Relaxed crystal structures

KIn(SH)4 (I-4), relaxed in r2SCAN+rVV10:
{"group": "I-4", "cell": {"a": 7.069, "c": 8.186}, "sites": [["In", "2a", 0, 0, 0], ["K", "2b", 0, 0, 0.5], ["S", "8g", 0.1984, 0.2084, 0.1725], ["H", "8g", 0.3545, 0.1083, 0.135]]}

KIn(SH)3 (R-3), relaxed in r2SCAN+rVV10:
{"group": "R-3", "cell": {"a": 7.682, "c": 20.843}, "sites": [["In", "6c", 0, 0, 0.0654], ["K", "6c", 0, 0, 0.3321], ["S", "18f", 0.3139, -0.0046, 0.0939], ["H", "18f", 0.317, -0.011, 0.1584]]}

K4NaInS4 (I222), relaxed in r2SCAN+rVV10:
{"group": "I222", "cell": {"a": 6.993, "b": 12.604, "c": 6.535}, "sites": [["In", "2a", 0, 0, 0], ["Na", "2c", 0, 0, 0.5], ["S", "8k", 0.2086, 0.1092, 0.2235], ["K", "8k", 0.1552, 0.3548, 0.2442]]}

K8Na2In2OS7 (P1), relaxed in r2SCAN+rVV10:
{"group": "P1", "cell": {"a": 6.908, "b": 12.046, "c": 6.574, "alpha": 92.72, "beta": 91.34, "gamma": 92.66}, "sites": [["In", "1a", 0.014, 0.008, 0.008], ["In", "1a", 0.466, 0.4785, 0.4405], ["Na", "1a", 0.0461, 0.0342, 0.4873], ["Na", "1a", 0.457, 0.4806, -0.0568], ["O", "1a", 0.2095, 0.0862, 0.2115], ["S", "1a", 0.7861, 0.9006, 0.22], ["S", "1a", 0.8338, 0.126, 0.7841], ["S", "1a", 0.2238, 0.9026, 0.7625], ["S", "1a", 0.6723, 0.605, 0.679], ["S", "1a", 0.2836, 0.3472, 0.6483], ["S", "1a", 0.251, 0.5887, 0.2284], ["S", "1a", 0.6658, 0.3665, 0.2095], ["K", "1a", 0.0941, 0.2961, 0.1968], ["K", "1a", 0.8093, 0.6406, 0.2009], ["K", "1a", 0.8451, 0.3692, 0.7083], ["K", "1a", 0.15, 0.6488, 0.708], ["K", "1a", 0.6746, 0.8628, 0.7157], ["K", "1a", 0.4227, 0.153, 0.9126], ["K", "1a", 0.3299, 0.8516, 0.2361], ["K", "1a", 0.5402, 0.1348, 0.397]]}

Cs8Na2In2OS7 (P1), relaxed in r2SCAN+rVV10:
{"group": "P1", "cell": {"a": 7.279, "b": 13.455, "c": 6.731, "alpha": 92.43, "beta": 89.9, "gamma": 92.69}, "sites": [["In", "1a", 0.014, 0.008, 0.008], ["In", "1a", 0.4195, 0.4862, 0.4355], ["Na", "1a", 0.0326, 0.0277, 0.4807], ["Na", "1a", 0.4169, 0.4878, 0.9414], ["O", "1a", 0.1877, 0.0854, 0.2047], ["S", "1a", 0.8152, 0.8982, 0.2169], ["S", "1a", 0.8337, 0.1174, 0.8003], ["S", "1a", 0.2015, 0.9123, 0.7579], ["S", "1a", 0.612, 0.6003, 0.6649], ["S", "1a", 0.2308, 0.3823, 0.6565], ["S", "1a", 0.2309, 0.5884, 0.2239], ["S", "1a", 0.5998, 0.377, 0.2074], ["Cs", "1a", 0.0697, 0.3001, 0.189], ["Cs", "1a", 0.7746, 0.6377, 0.1841], ["Cs", "1a", 0.7781, 0.3614, 0.7053], ["Cs", "1a", 0.1101, 0.6532, 0.7167], ["Cs", "1a", 0.6689, 0.8592, 0.7151], ["Cs", "1a", 0.3648, 0.1648, 0.8177], ["Cs", "1a", 0.3171, 0.8428, 0.2465], ["Cs", "1a", 0.5734, 0.1179, 0.2968]]}

K3InS3 (C2/m), relaxed in r2SCAN:
{"group": "C2/m", "cell": {"a": 8.678, "b": 13.306, "c": 7.625, "beta": 100.07}, "sites": [["In", "4i", 0.1815, 0, 0.1454], ["S", "4i", 0.898, 0, 0.1896], ["S", "8j", 0.3073, 0.1511, 0.2755], ["K", "4g", 0, 0.2417, 0], ["K", "4h", 0, 0.1788, 0.5], ["K", "4i", 0.6097, 0, 0.3589]]}

K6In2NHS5 (P1), relaxed in r2SCAN+rVV10:
{"group": "P1", "cell": {"a": 7.885, "b": 7.638, "c": 7.529, "alpha": 94.61, "beta": 95.21, "gamma": 114.73}, "sites": [["In", "1a", 0.167, 0.167, 0.148], ["In", "1a", 0.8285, 0.8306, 0.8653], ["N", "1a", 0.9091, 0.9039, 0.1559], ["H", "1a", 0.9556, 0.801, 0.1865], ["S", "1a", 0.111, 0.1299, 0.8078], ["S", "1a", 0.1512, 0.4611, 0.2786], ["S", "1a", 0.4547, 0.1496, 0.2717], ["S", "1a", 0.8527, 0.5502, 0.718], ["S", "1a", 0.5512, 0.8553, 0.7245], ["K", "1a", 0.7567, 0.2507, -0.0031], ["K", "1a", 0.2465, 0.7466, -0.0168], ["K", "1a", 0.83, 0.1849, 0.4959], ["K", "1a", 0.1887, 0.8334, 0.514], ["K", "1a", 0.6168, 0.6535, 0.3296], ["K", "1a", 0.4117, 0.3988, 0.6225]]}

K6In2NHS5 (P1), no spin, relaxed in r2SCAN+rVV10:
{"group": "P1", "cell": {"a": 7.796, "b": 7.395, "c": 7.647, "alpha": 94.66, "beta": 95.98, "gamma": 111.83}, "sites": [["In", "1a", 0.1815, 0.1815, 0.1454], ["In", "1a", 0.8234, 0.8051, 0.8418], ["N", "1a", 0.1885, 0.4449, 0.2714], ["H", "1a", 0.0567, 0.4451, 0.2414], ["S", "1a", 0.8999, 0.8669, 0.1757], ["S", "1a", 0.1034, 0.1032, 0.8083], ["S", "1a", 0.4603, 0.1302, 0.2627], ["S", "1a", 0.8528, 0.517, 0.7041], ["S", "1a", 0.5368, 0.8321, 0.7177], ["K", "1a", 0.7387, 0.2219, -0.0163], ["K", "1a", 0.2369, 0.7202, -0.0099], ["K", "1a", 0.8303, 0.1531, 0.4855], ["K", "1a", 0.1724, 0.7762, 0.4798], ["K", "1a", 0.5674, 0.6158, 0.3362], ["K", "1a", 0.4007, 0.3566, 0.6178]]}

Rb6In2NHS5 (P1), relaxed in r2SCAN+rVV10:
{"group": "P1", "cell": {"a": 8.041, "b": 7.082, "c": 8.236, "alpha": 93.16, "beta": 98.52, "gamma": 110.92}, "sites": [["In", "1a", 0.175, 0.174, 0.14], ["In", "1a", 0.8233, 0.8539, 0.8202], ["N", "1a", 0.1732, 0.4205, 0.2877], ["H", "1a", 0.0618, 0.4489, 0.2337], ["S", "1a", 0.8952, 0.8373, 0.1271], ["S", "1a", 0.1001, 0.175, 0.8293], ["S", "1a", 0.4534, 0.1175, 0.2373], ["S", "1a", 0.8461, 0.5732, 0.6584], ["S", "1a", 0.5416, 0.8912, 0.7087], ["Rb", "1a", 0.7459, 0.2996, 0.9823], ["Rb", "1a", 0.23, 0.7083, 0.9459], ["Rb", "1a", 0.849, 0.182, 0.4656], ["Rb", "1a", 0.1696, 0.786, 0.4544], ["Rb", "1a", 0.5608, 0.6637, 0.3254], ["Rb", "1a", 0.4042, 0.3363, 0.5992]]}

K5NaIn2NHS5 (P1), relaxed in r2SCAN:
{"group": "P1", "cell": {"a": 7.691, "b": 7.46, "c": 7.807, "alpha": 94.26, "beta": 94.8, "gamma": 114.6}, "sites": [["In", "1a", 0.184, 0.184, 0.147], ["In", "1a", 0.8277, 0.8278, 0.8392], ["N", "1a", 0.208, 0.4507, 0.2772], ["H", "1a", 0.0881, 0.4639, 0.2222], ["S", "1a", 0.8531, 0.8837, 0.1657], ["S", "1a", 0.1328, 0.135, 0.8168], ["S", "1a", 0.431, 0.0826, 0.2615], ["S", "1a", 0.8584, 0.533, 0.73], ["S", "1a", 0.55, 0.8508, 0.6853], ["K", "1a", 0.6935, 0.2175, 0.9765], ["K", "1a", 0.251, 0.6938, 0.9577], ["K", "1a", 0.8603, 0.1984, 0.4888], ["K", "1a", 0.1354, 0.7843, 0.4778], ["Na", "1a", 0.5096, 0.7446, 0.3255], ["K", "1a", 0.4247, 0.3842, 0.5708]]}

K5LiIn2NHS5 (P1), relaxed in r2SCAN+rVV10:
{"group": "P1", "cell": {"a": 7.466, "b": 7.311, "c": 7.871, "alpha": 93.75, "beta": 96.83, "gamma": 116}, "sites": [["In", "1a", 0.186, 0.188, 0.149], ["In", "1a", 0.8433, 0.836, 0.8333], ["N", "1a", 0.2246, 0.468, 0.2757], ["H", "1a", 0.1036, 0.4819, 0.2113], ["S", "1a", 0.8279, 0.8908, 0.1504], ["S", "1a", 0.1661, 0.1571, 0.8215], ["S", "1a", 0.4275, 0.0678, 0.2653], ["S", "1a", 0.8804, 0.5356, 0.744], ["S", "1a", 0.5599, 0.8532, 0.657], ["K", "1a", 0.6544, 0.207, 0.9618], ["K", "1a", 0.3011, 0.6694, 0.9512], ["K", "1a", 0.8726, 0.2068, 0.4815], ["K", "1a", 0.1101, 0.7834, 0.4706], ["Li", "1a", 0.4643, 0.7472, 0.341], ["K", "1a", 0.4432, 0.3894, 0.5571]]}

InAlSiS4 (I222), relaxed in r2SCAN:
{"group": "I222", "cell": {"a": 7.922, "b": 7.925, "c": 5.749}, "sites": [["In", "2a", 0, 0, 0], ["Al", "2d", 0, 0.5, 0], ["Si", "2b", 0.5, 0, 0], ["S", "8k", 0.1484, 0.6482, 0.2659]]}

CsK4NaIn2NHS5 (P1), relaxed in r2SCAN+rVV10:
{"group": "P1", "cell": {"a": 7.636, "b": 7.307, "c": 8.006, "alpha": 96.32, "beta": 95.95, "gamma": 113.45}, "sites": [["In", "1a", 0.184, 0.184, 0.15], ["In", "1a", 0.8341, 0.8574, 0.8227], ["N", "1a", 0.2089, 0.4529, 0.2922], ["H", "1a", 0.117, 0.4934, 0.2171], ["S", "1a", 0.8534, 0.8726, 0.1438], ["S", "1a", 0.1413, 0.1728, 0.8292], ["S", "1a", 0.4276, 0.0743, 0.2627], ["S", "1a", 0.8687, 0.5657, 0.6878], ["S", "1a", 0.5532, 0.8821, 0.6758], ["Cs", "1a", 0.7279, 0.3052, 1.0036], ["K", "1a", 0.2637, 0.7174, 0.9343], ["K", "1a", 0.864, 0.2027, 0.4777], ["K", "1a", 0.1448, 0.792, 0.463], ["Na", "1a", 0.5186, 0.7404, 0.3238], ["K", "1a", 0.4221, 0.3903, 0.5715]]}

K5LiIn2NHS5 (Cc), relaxed in r2SCAN+rVV10:
{"group": "Ia", "cell": {"a": 7.117, "b": 11.218, "c": 18.923, "beta": 90.23}, "sites": [["Li", "4a", 0, 0.3083, 0], ["In", "4a", -0.0384, 0.2991, 0.1555], ["In", "4a", 0.0401, 0.248, 0.3368], ["N", "4a", 0.098, 0.3999, 0.0793], ["H", "4a", 0.1823, 0.4651, 0.0999], ["S", "4a", 0.7177, 0.1897, 0.0896], ["S", "4a", 0.1879, 0.1647, 0.2278], ["S", "4a", 0.8288, 0.3882, 0.2661], ["S", "4a", 0.2186, 0.3366, 0.4329], ["S", "4a", 0.8275, 0.1139, 0.3983], ["K", "4a", -0.0492, 0.617, 0.1822], ["K", "4a", 0.8139, 0.9173, 0.0813], ["K", "4a", 0.1058, 0.899, 0.2638], ["K", "4a", 0.1484, 0.612, 0.4145], ["K", "4a", 0.9553, 0.9005, 0.4914]]}

K5LiIn2NHS5 (P-1), relaxed in r2SCAN+rVV10:
{"group": "P-1", "cell": {"a": 7.594, "b": 6.608, "c": 16.3, "alpha": 93.87, "beta": 84.72, "gamma": 113.54}, "sites": [["In", "2i", -0.066, 0.6331, 0.3641], ["In", "2i", 0.6937, 0.3615, 0.1867], ["N", "2i", -0.1532, 0.8613, 0.4339], ["H", "2i", 0.8051, 0.9367, 0.3911], ["S", "2i", 0.6448, 0.2628, 0.3353], ["S", "2i", -0.0213, 0.7179, 0.2114], ["S", "2i", 0.1955, 0.5471, 0.4052], ["S", "2i", 0.7976, 0.1315, 0.089], ["S", "2i", 0.4311, 0.4127, 0.1292], ["K", "2i", 0.5459, 0.7649, 0.2751], ["K", "2i", 0.0689, 0.2216, 0.2454], ["K", "2i", 0.8131, 0.6961, 0.0225], ["K", "2i", 0.3469, 0.856, 0.0876], ["K", "1f", 0.5, 0, 0.5], ["K", "1h", 0.5, 0.5, 0.5], ["Li", "2i", 0.0487, 0.1679, 0.4646]]}
